Relaxed structures from a DFT study of a free-standing (111) film of 5 cation layers cut from polar orthorhombic (Pca21) Hf0.5Zr0.5O2; polar axis c, Hf and Zr in alternate planes, in-plane lattice relaxed, with areas as cut, bare

They can include metastable forms, forms that only their symmetry keeps from distorting, and reference structures, such as a clean host or a free molecule. Many lattices were held, and may come from another functional. Learned potentials proposed many of the starting structures, and made any amorphous part.

A film (10 Hf, 40 O and 10 Zr atoms), relaxed in r2SCAN+rVV10 with the lattice free:
60
Lattice="7.0654 -0.0026 0 3.5012 6.276 0 0 0 28.1" pbc="T T F"
O 1.061 0.017 6.991
O 8.587 5.689 7.124
O 3.544 2.5 7.248
O 6.839 2.551 7.638
Zr 3.449 4.863 7.885
Hf 5.123 1.354 8.041
Zr 1.783 1.608 7.994
Hf 7.171 4.552 8.261
O 3.348 0.288 8.723
O 8.928 3.675 8.824
O 5.151 4.38 8.845
O 6.454 0.123 9.183
O 4.677 2.022 9.925
O 1.559 1.454 10.049
O 7.165 4.553 10.341
Zr 3.47 0.481 10.898
Zr 5.307 3.665 10.995
O 3.347 4.457 10.998
Hf 8.742 3.324 11.076
Hf 7.107 0.272 11.172
O 6.886 2.288 11.677
O 5.385 5.718 11.751
O 5.155 0.134 11.864
O 2.923 2.056 12.152
O 8.174 4.023 12.937
O 5.09 3.461 13.054
O 7.174 0.259 13.344
Zr 6.979 2.47 13.893
O 3.358 0.159 13.99
Zr 8.839 5.653 14.01
Hf 5.182 5.325 14.079
Hf 3.566 2.255 14.158
O 5.388 1.431 14.738
O 3.328 4.263 14.671
O 1.613 2.103 14.841
O 6.431 4.047 15.168
O 4.611 5.983 15.941
O 8.625 5.441 16.069
O 3.627 2.268 16.334
Zr 3.423 4.437 16.873
Zr 1.788 1.351 16.971
O 6.868 2.148 16.967
Hf 5.178 1.047 17.108
Hf 7.08 4.265 17.185
O 6.83 6.27 17.652
O 8.9 3.406 17.757
O 5.122 4.068 17.873
O 9.952 6.018 18.154
O 1.505 1.154 18.997
O 4.666 1.698 18.963
O 7.134 4.274 19.354
Zr 5.29 3.44 19.935
Hf 8.674 2.911 19.99
O 3.284 4.115 19.958
Zr 3.429 0.226 20.05
Hf 10.46 6.25 20.117
O 6.826 2.106 20.699
O 5.22 5.433 20.735
O 8.652 6.006 20.897
O 2.844 1.787 21.109
